Relaxed structures: In0.6875Ga0.3125As0.5P0.5/In0.4375Al0.5625As on InP(001)

Each layer is strained to the substrate's lattice, and an alloy is one quasirandom cell.

A superlattice of the two layers (Al14As38Ga6In28P10), relaxed in r2SCAN:
96
Lattice="8.3226 0 0 0 8.3226 0 0 0 34.8191" pbc="T T T"
In 8.314 4.201 0.715
In 4.206 8.271 0.701
In 8.273 8.286 0.668
In 4.175 4.216 0.789
P 2.061 4.176 2.188
As 2.076 8.321 2.163
As 6.242 8.208 2.322
As 6.269 4.277 2.368
In 2.097 2.119 3.669
In 2.057 6.219 3.695
In 6.226 2.06 3.787
Ga 6.279 6.266 3.812
P 8.263 6.323 5.125
As 4.225 6.228 5.205
As 0.047 1.986 5.255
As 4.113 2.097 5.332
Ga 0.061 8.222 6.548
In 0.008 4.239 6.592
Ga 4.1 8.279 6.596
Ga 4.15 4.206 6.652
As 6.258 8.304 7.841
P 6.154 4.178 7.922
P 2.066 8.189 7.91
P 2.164 4.279 7.989
In 2.058 2.057 9.305
Ga 2.094 6.248 9.34
In 6.274 2.105 9.358
In 6.229 6.219 9.405
P 0.123 6.224 10.712
P 4.038 6.247 10.724
P 0.014 2.098 10.827
As 4.156 2.076 10.857
In 0.015 8.285 12.22
In 0.063 4.199 12.279
In 4.102 4.253 12.297
In 4.151 8.229 12.286
P 2.085 4.185 13.815
As 6.241 4.288 13.81
As 6.255 8.193 13.82
As 2.07 8.31 13.812
In 6.203 2.08 15.241
In 2.127 2.125 15.283
In 2.063 6.209 15.339
Ga 6.267 6.238 15.305
As 8.314 2.085 16.748
P 8.204 6.233 16.662
As 4.28 6.245 16.799
As 4.177 2.077 16.914
Al 4.201 4.194 18.193
In 8.263 4.226 18.209
Al 4.196 8.289 18.222
In 8.278 8.252 18.196
As 2.183 4.28 19.575
As 2.169 8.208 19.612
As 6.118 4.168 19.716
As 6.144 8.32 19.734
In 2.123 2.1 21.041
Al 2.128 6.226 21.049
Al 6.197 2.096 21.062
Al 6.191 6.23 21.065
As 0 6.145 22.333
As 8.218 2.179 22.443
As 4.157 6.242 22.471
As 4.268 2.08 22.57
Al 8.288 4.197 23.846
Al 4.185 4.191 23.857
Al 4.187 8.294 23.858
In 8.285 8.29 23.858
As 2.085 4.165 25.142
As 2.187 0.004 25.235
As 6.225 4.275 25.251
As 6.121 8.217 25.345
In 2.148 2.109 26.763
In 6.184 2.107 26.756
In 2.144 6.221 26.764
Al 6.191 6.223 26.759
As 8.22 6.244 28.107
As 0.003 2.08 28.219
As 4.281 6.224 28.322
As 4.168 2.095 28.436
Al 4.194 4.191 29.742
In 8.286 4.196 29.712
Al 4.198 8.291 29.721
In 8.283 8.288 29.72
As 2.171 4.269 31.122
As 2.18 8.216 31.12
As 6.137 0.002 31.243
As 6.147 4.161 31.232
In 2.124 2.083 32.581
Al 6.209 2.093 32.587
Al 2.112 6.24 32.563
Al 6.212 6.233 32.573
As 0.001 6.231 33.861
As 4.161 6.218 33.929
As 8.218 2.095 33.979
As 4.28 2.105 34.072
